Relaxed point defects in Cu5Al25TeS39 (P1)

Each is one defect in a periodic cell, named by the atoms that it adds and removes. Nearby atoms may have rearranged, and its site needn't be the most stable one. Unless it was free, the lattice is the bulk crystal's, which may come from another functional.

One Al vacancy (Al24Cu5S39Te, charge -2, atomic moments summing to 0.6 μB), relaxed in r2SCAN+rVV10:
69
Lattice="0.01 -0.0147 -10.3534 -0.0101 -11.73 -0.0167 -11.7517 -0.0101 0.0114" pbc="T T T"
Al 0 -11.722 -10.349
Cu -4.753 -9.368 -10.331
Al -1.254 -8.159 -10.279
Cu -9.413 -6.997 -10.324
Al -5.86 -5.847 -10.308
Al -10.55 -3.596 -10.292
S -5.229 -1.851 -9.071
S -9.997 -11.14 -9.041
S -6.521 -10.015 -8.996
S -2.936 -8.835 -8.99
S -11.24 -7.573 -9.031
S -7.606 -6.465 -9.01
S -4.13 -5.255 -8.984
S -0.552 -4.177 -9.034
S -8.852 -2.888 -9.033
S -1.753 -0.617 -9.042
Al -8.193 -4.674 -7.899
Al -10.584 -9.288 -7.813
Al -3.66 -7.085 -7.803
Al -1.156 -2.439 -7.847
Al -5.847 -0.093 -7.819
S -4.098 -11.23 -6.599
S -8.822 -8.782 -6.565
S -7.681 -0.693 -6.597
S -0.602 -9.98 -6.515
S -1.759 -6.479 -6.491
S -9.962 -5.266 -6.486
S -6.48 -4.119 -6.463
S -2.917 -2.991 -6.494
S -11.181 -1.771 -6.472
S -5.294 -7.688 -6.431
Al -3.595 -1.133 -5.266
Al -0.046 -11.722 -5.157
Cu -8.308 -10.607 -5.232
Al -9.349 -7.105 -5.229
Al -5.858 -5.97 -5.24
Al -2.349 -4.755 -5.177
Al -10.561 -3.537 -5.159
Al -7.076 -2.299 -5.243
Al -1.21 -8.25 -5.113
S -10.115 -11.111 -3.874
Te -6.258 -10.116 -3.924
S -11.114 -7.617 -3.874
S -7.654 -6.438 -3.875
S -4.106 -5.297 -3.866
S -0.583 -4.131 -3.858
S -5.298 -1.838 -3.889
S -1.813 -0.629 -3.88
S -2.874 -8.793 -3.843
S -8.829 -2.886 -3.84
Al -2.421 -10.521 -2.581
Al -9.409 -1.043 -2.557
Al -4.705 -3.559 -2.464
Al -7.03 -8.197 -2.426
Al -11.731 -5.916 -2.441
S -1.793 -6.495 -1.356
S -9.949 -5.197 -1.361
S -6.504 -4.155 -1.352
S -2.892 -2.909 -1.369
S -7.631 -0.531 -1.356
S -4.118 -11.154 -1.305
S -0.604 -9.958 -1.28
S -8.865 -8.784 -1.292
S -5.258 -7.52 -1.278
S -11.179 -1.757 -1.278
Al -8.162 -10.508 -0.052
Al -3.598 -1.208 -0.071
Cu -2.388 -4.715 -0.013
Cu -7.055 -2.344 -0.04

One interstitial Al atom (Al26Cu5S39Te, charge +2, atomic moments summing to 0.3 μB), loosely relaxed in r2SCAN+rVV10:
71
Lattice="0.01 -0.0147 -10.3534 -0.0101 -11.73 -0.0167 -11.7517 -0.0101 0.0114" pbc="T T T"
Al -1.195 -8.151 -10.353
Cu -4.681 -9.333 -10.307
Al -10.574 -3.603 -10.266
Cu -7.042 -2.38 -10.294
S -7.628 -6.401 -9.115
S -10.023 -11.162 -9.027
S -2.855 -8.852 -9.01
S -11.265 -7.529 -8.998
S -4.131 -5.165 -8.955
S -0.574 -4.186 -9.01
S -8.864 -2.925 -9.001
S -5.227 -1.764 -9.019
S -1.765 -0.593 -9.034
S -6.547 -9.864 -8.938
Al -3.356 -6.975 -8.002
Al -10.714 -9.332 -7.893
Al -8.243 -4.644 -7.779
Al -1.139 -2.418 -7.846
Al -5.911 -0.07 -7.786
Al -7.161 -8.003 -7.597
S -4.044 -11.184 -6.587
S -7.704 -0.687 -6.617
S -0.627 -9.974 -6.476
S -8.948 -8.875 -6.487
S -5.105 -7.66 -6.518
S -1.723 -6.419 -6.468
S -10.022 -5.241 -6.47
S -6.453 -4.061 -6.5
S -2.939 -2.944 -6.501
S -11.178 -1.74 -6.46
Cu -8.407 -10.756 -5.255
Al -4.539 -9.477 -5.164
Al -1.069 -8.173 -5.154
Al -9.236 -6.967 -5.222
Al -6.072 -5.9 -5.239
Al -7.094 -2.281 -5.217
Al -3.569 -1.196 -5.176
Al -0.011 -11.727 -5.118
Al -2.395 -4.696 -5.148
Al -10.594 -3.492 -5.123
S -11.045 -7.58 -3.88
S -4.2 -5.315 -3.929
S -5.318 -1.798 -3.866
S -10.123 -11.1 -3.794
S -2.835 -8.759 -3.845
S -0.625 -4.09 -3.838
S -8.822 -2.885 -3.822
S -1.818 -0.6 -3.849
Te -6.453 -10.182 -3.741
S -7.674 -6.357 -3.712
Al -2.412 -10.578 -2.487
Al -11.733 -5.873 -2.455
Al -4.72 -3.562 -2.478
Al -9.41 -1.067 -2.5
Al -7.04 -8.123 -2.344
S -1.809 -6.507 -1.403
S -9.952 -5.18 -1.355
S -2.912 -2.91 -1.376
S -4.15 -11.137 -1.266
S -0.568 -9.959 -1.316
S -8.89 -8.766 -1.279
S -5.206 -7.526 -1.265
S -6.519 -4.116 -1.326
S -11.204 -1.789 -1.276
S -7.659 -0.553 -1.234
Al -8.276 -10.507 -0.063
Al -3.579 -1.213 -0.061
Cu -9.526 -6.992 -0.012
Al -5.74 -5.762 -0.043
Cu -2.372 -4.719 -0.034
Al -0.02 -0.017 -0.002

Cu in place of one Te atom (Al25Cu6S39, charge -4, atomic moments summing to 0.4 μB), loosely relaxed in r2SCAN+rVV10:
70
Lattice="0.01 -0.0147 -10.3534 -0.0101 -11.73 -0.0167 -11.7517 -0.0101 0.0114" pbc="T T T"
Cu -4.801 -9.244 -10.257
Al -1.213 -8.171 -10.343
Al -10.603 -3.526 -10.222
S -11.22 -7.626 -9.082
S -4.269 -5.255 -9.146
S -5.272 -1.817 -9.051
S -1.815 -0.61 -9.138
S -10.094 -11.04 -9.023
S -6.587 -10.008 -9.025
S -2.932 -8.752 -9.018
S -7.639 -6.534 -9.036
S -0.647 -4.091 -9.024
S -8.854 -2.905 -8.951
Al -3.543 -6.933 -7.908
Al -8.239 -4.752 -7.892
Al -1.267 -2.37 -7.781
Al -5.881 -0.029 -7.842
Al -10.632 -9.076 -7.423
S -3.966 -11.092 -6.821
S -0.647 -10.288 -6.595
S -1.789 -6.274 -6.584
S -5.229 -7.616 -6.539
S -9.985 -5.327 -6.495
S -6.517 -4.149 -6.462
S -11.174 -1.842 -6.478
S -8.595 -8.991 -6.412
S -2.993 -2.759 -6.384
S -7.465 -0.435 -6.275
Al -0.611 -8.129 -5.519
Al -9.638 -7.353 -5.355
Al -4.574 -9.49 -5.196
Al -5.971 -5.992 -5.167
Al -2.439 -4.609 -5.248
Al -10.595 -3.608 -5.186
Al -7.117 -2.336 -5.211
Al -11.702 -0.078 -5.091
Cu -7.205 -10.198 -4.792
Al -3.793 -0.501 -4.832
S -2.601 -8.671 -4.205
S -7.721 -6.68 -3.967
S -10.013 -11.164 -3.891
S -4.155 -5.298 -3.897
S -0.626 -4.146 -3.878
S -8.874 -2.946 -3.851
S -5.428 -1.864 -3.807
S -1.724 -0.662 -3.81
S -11.08 -7.643 -3.604
Cu -5.304 -10.766 -3.368
Al -2.662 -10.516 -2.869
Al -7.082 -8.707 -2.769
Al -4.786 -3.599 -2.472
Al -9.44 -1.078 -2.549
Al -0.015 -5.873 -2.411
S -5.396 -7.691 -1.493
S -0.805 -9.961 -1.378
S -6.58 -4.22 -1.372
S -2.989 -2.875 -1.397
S -4.217 -11.027 -1.27
S -8.857 -8.854 -1.331
S -1.854 -6.467 -1.348
S -10.011 -5.133 -1.282
S -7.693 -0.601 -1.284
S -11.21 -1.731 -1.245
Al -5.968 -6.009 -0.114
Al -3.673 -1.169 -0.107
Al -0.044 -11.605 -0.031
Al -8.301 -10.551 -0.023
Cu -9.434 -7.038 -0.047
Cu -2.434 -4.66 -0.033
Cu -7.085 -2.428 -0.014

Cu in place of one Al atom (Al24Cu6S39Te, charge -1, atomic moments summing to 0.7 μB), relaxed in r2SCAN+rVV10:
70
Lattice="0.01 -0.0147 -10.3534 -0.0101 -11.73 -0.0167 -11.7517 -0.0101 0.0114" pbc="T T T"
Al -11.745 -11.743 -10.333
Cu -4.75 -9.366 -10.332
Al -1.232 -8.154 -10.276
Cu -9.418 -6.979 -10.303
Al -5.862 -5.839 -10.309
Al -10.547 -3.6 -10.283
S -5.218 -1.844 -9.06
S -1.761 -0.61 -9.05
S -10 -11.152 -9.024
S -6.524 -9.995 -8.996
S -2.924 -8.846 -8.999
S -11.239 -7.563 -9.006
S -7.594 -6.473 -9.001
S -4.131 -5.233 -8.989
S -0.551 -4.187 -9.029
S -8.851 -2.89 -9.017
Al -3.603 -7.062 -7.86
Al -8.196 -4.684 -7.896
Al -1.154 -2.436 -7.863
Al -10.579 -9.292 -7.815
Al -5.878 -0.083 -7.849
S -4.066 -11.242 -6.625
S -8.814 -8.791 -6.557
S -7.668 -0.702 -6.596
S -0.603 -9.98 -6.511
S -5.291 -7.669 -6.496
S -1.762 -6.475 -6.488
S -9.958 -5.271 -6.475
S -6.472 -4.139 -6.459
S -2.92 -2.986 -6.502
S -11.19 -1.77 -6.475
Cu -8.404 -10.656 -5.282
Cu -4.459 -9.413 -5.291
Al -0.047 -11.731 -5.155
Al -9.346 -7.106 -5.224
Al -5.856 -5.963 -5.207
Al -2.347 -4.741 -5.172
Al -10.561 -3.533 -5.159
Al -7.073 -2.317 -5.241
Al -3.593 -1.163 -5.241
Al -1.151 -8.231 -5.135
Te -6.413 -10.167 -3.851
S -11.099 -7.614 -3.856
S -7.645 -6.453 -3.867
S -4.099 -5.309 -3.859
S -0.582 -4.126 -3.856
S -5.304 -1.834 -3.881
S -1.827 -0.622 -3.882
S -10.148 -11.117 -3.844
S -2.83 -8.761 -3.819
S -8.822 -2.896 -3.841
Al -2.41 -10.545 -2.554
Al -9.418 -1.062 -2.55
Al -4.702 -3.561 -2.455
Al -7.06 -8.177 -2.368
Al -11.729 -5.902 -2.428
S -1.794 -6.501 -1.354
S -9.94 -5.194 -1.357
S -6.507 -4.15 -1.352
S -2.886 -2.904 -1.375
S -4.135 -11.149 -1.32
S -0.602 -9.961 -1.273
S -8.896 -8.777 -1.261
S -5.253 -7.518 -1.279
S -11.185 -1.769 -1.271
S -7.65 -0.541 -1.329
Al -3.597 -1.206 -0.079
Al -8.183 -10.507 -0.036
Cu -2.38 -4.709 -0.02
Cu -7.053 -2.352 -0.019
